Relaxed structures from a DFT study of monolayer SnS2 on a polar monolayer of α-In2Se3-type Ga2S3; 1×1 on 1×1 cells, the polar layer strained to fit

They can include metastable forms, forms that only their symmetry keeps from distorting, and reference structures, such as a clean host or a free molecule. Many lattices were held, and may come from another functional.

A free-standing sheet (2 Ga and 3 S atoms), relaxed in rev-vdW-DF2:
5
Lattice="3.1836 -1.8381 0 3.1836 1.8381 0 0 0 20" pbc="T T F"
S 0 0 7.049
Ga 2.122 0 8.082
S 2.122 0 10.295
Ga 4.245 0 11.827
S 0 0 12.952

A free-standing sheet (2 Ga, 5 S and 1 Sn atoms), loosely relaxed in rev-vdW-DF2:
8
Lattice="3.1836 -1.8381 0 3.1836 1.8381 0 0 0 27" pbc="T T F"
S 4.245 0 7.23
Ga 0 0 8.262
S 0 0 10.476
Ga 2.122 0 12.007
S 4.245 0 13.134
S 4.245 0 16.83
Sn 0 0 18.318
S 2.122 0 19.805

A free-standing sheet (2 Ga, 5 S and 1 Sn atoms), loosely relaxed in rev-vdW-DF2:
8
Lattice="3.1836 -1.8381 0 3.1836 1.8381 0 0 0 27" pbc="T T F"
S 4.245 0 7.56
Ga 0 0 8.592
S 0 0 10.806
Ga 2.122 0 12.337
S 4.245 0 13.462
S 2.122 0 16.516
Sn 4.245 0 18.003
S 0 0 19.489

A free-standing sheet (2 Ga, 5 S and 1 Sn atoms), loosely relaxed in rev-vdW-DF2:
8
Lattice="3.1836 -1.8381 0 3.1836 1.8381 0 0 0 27" pbc="T T F"
S 4.245 0 7.585
Ga 0 0 8.617
S 0 0 10.831
Ga 2.122 0 12.36
S 4.245 0 13.488
S 2.122 0 16.474
Sn 0 0 17.961
S 4.245 0 19.448

A free-standing sheet (2 Ga, 5 S and 1 Sn atoms), loosely relaxed in rev-vdW-DF2:
8
Lattice="3.1836 -1.8381 0 3.1836 1.8381 0 0 0 27" pbc="T T F"
S 4.245 0 7.588
Ga 0 0 8.62
S 0 0 10.834
Ga 2.122 0 12.365
S 4.245 0 13.492
S 0 0 16.468
Sn 4.245 0 17.956
S 2.122 0 19.442

A free-standing sheet (2 Ga, 5 S and 1 Sn atoms), loosely relaxed in rev-vdW-DF2:
8
Lattice="3.1836 -1.8381 0 3.1836 1.8381 0 0 0 27" pbc="T T F"
S 4.245 0 7.227
Ga 0 0 8.259
S 0 0 10.473
Ga 2.122 0 12.005
S 4.245 0 13.131
S 4.245 0 16.835
Sn 2.122 0 18.323
S 0 0 19.81

A free-standing sheet (2 Ga, 5 S and 1 Sn atoms), relaxed in r2SCAN+rVV10:
8
Lattice="3.1655 -1.8276 0 3.1655 1.8276 0 0 0 26" pbc="T T F"
S 4.221 0 7.102
Ga 0 0 8.115
S 0 0 10.308
Ga 2.11 0 11.84
S 4.221 0 12.946
S 0 0 16.012
Sn 2.11 0 17.479
S 4.221 0 18.947

A free-standing sheet (2 Ga, 5 S and 1 Sn atoms), loosely relaxed in rev-vdW-DF2:
8
Lattice="3.1836 -1.8381 0 3.1836 1.8381 0 0 0 27" pbc="T T F"
S 2.122 0 7.565
Ga 0 0 8.691
S 4.245 0 10.223
Ga 4.245 0 12.437
S 2.122 0 13.47
S 4.245 0 16.505
Sn 0 0 17.993
S 2.122 0 19.48

A free-standing sheet (2 Ga, 5 S and 1 Sn atoms), loosely relaxed in rev-vdW-DF2:
8
Lattice="3.1836 -1.8381 0 3.1836 1.8381 0 0 0 27" pbc="T T F"
S 2.122 0 7.221
Ga 0 0 8.346
S 4.245 0 9.878
Ga 4.245 0 12.091
S 2.122 0 13.124
S 2.122 0 16.846
Sn 4.245 0 18.334
S 0 0 19.821

A free-standing sheet (2 Ga, 5 S and 1 Sn atoms), loosely relaxed in rev-vdW-DF2:
8
Lattice="3.1836 -1.8381 0 3.1836 1.8381 0 0 0 27" pbc="T T F"
S 2.122 0 7.571
Ga 0 0 8.697
S 4.245 0 10.229
Ga 4.245 0 12.443
S 2.122 0 13.474
S 0 0 16.496
Sn 2.122 0 17.984
S 4.245 0 19.47

A free-standing sheet (2 Ga, 5 S and 1 Sn atoms), loosely relaxed in rev-vdW-DF2:
8
Lattice="3.1836 -1.8381 0 3.1836 1.8381 0 0 0 27" pbc="T T F"
S 2.122 0 7.221
Ga 0 0 8.346
S 4.245 0 9.878
Ga 4.245 0 12.091
S 2.122 0 13.124
S 2.122 0 16.845
Sn 0 0 18.334
S 4.245 0 19.821

A free-standing sheet (2 Ga, 5 S and 1 Sn atoms), loosely relaxed in rev-vdW-DF2:
8
Lattice="3.1836 -1.8381 0 3.1836 1.8381 0 0 0 27" pbc="T T F"
S 2.122 0 7.553
Ga 0 0 8.678
S 4.245 0 10.21
Ga 4.245 0 12.424
S 2.122 0 13.455
S 4.245 0 16.528
Sn 2.122 0 18.015
S 0 0 19.501

A free-standing sheet (2 Ga, 5 S and 1 Sn atoms), relaxed in r2SCAN+rVV10:
8
Lattice="3.1655 -1.8276 0 3.1655 1.8276 0 0 0 26" pbc="T T F"
S 2.11 0 7.085
Ga 0 0 8.192
S 4.221 0 9.725
Ga 4.221 0 11.918
S 2.11 0 12.928
S 0 0 16.04
Sn 4.221 0 17.508
S 2.11 0 18.976

A free-standing sheet (2 Ga, 5 S and 1 Sn atoms), relaxed in rev-vdW-DF2:
8
Lattice="3.1836 -1.8381 0 3.1836 1.8381 0 0 0 27" pbc="T T F"
S 4.245 0 7.6
Ga 0 0 8.632
S 0 0 10.846
Ga 2.122 0 12.377
S 4.245 0 13.503
S 0 0 16.448
Sn 2.122 0 17.936
S 4.245 0 19.423

A free-standing sheet (2 Ga, 5 S and 1 Sn atoms), relaxed in rev-vdW-DF2:
8
Lattice="3.1836 -1.8381 0 3.1836 1.8381 0 0 0 27" pbc="T T F"
S 2.122 0 7.578
Ga 0 0 8.703
S 4.245 0 10.235
Ga 4.245 0 12.449
S 2.122 0 13.48
S 0 0 16.485
Sn 4.245 0 17.974
S 2.122 0 19.46

A free-standing sheet (2 Ga and 3 S atoms), relaxed in optB86b-vdW:
5
Lattice="3.1778 -1.8347 0 3.1778 1.8347 0 0 0 20" pbc="T T F"
S 0 0 7.05
Ga 2.119 0 8.084
S 2.119 0 10.295
Ga 4.237 0 11.826
S 0 0 12.952

A free-standing sheet (2 Ga, 5 S and 1 Sn atoms), relaxed in optB86b-vdW:
8
Lattice="3.1778 -1.8347 0 3.1778 1.8347 0 0 0 27" pbc="T T F"
S 4.237 0 7.594
Ga 0 0 8.628
S 0 0 10.84
Ga 2.119 0 12.37
S 4.237 0 13.497
S 0 0 16.455
Sn 2.119 0 17.944
S 4.237 0 19.431

A free-standing sheet (2 Ga, 5 S and 1 Sn atoms), relaxed in optB86b-vdW:
8
Lattice="3.1778 -1.8347 0 3.1778 1.8347 0 0 0 27" pbc="T T F"
S 2.119 0 7.575
Ga 0 0 8.701
S 4.237 0 10.232
Ga 4.237 0 12.444
S 2.119 0 13.477
S 0 0 16.487
Sn 4.237 0 17.976
S 2.119 0 19.463
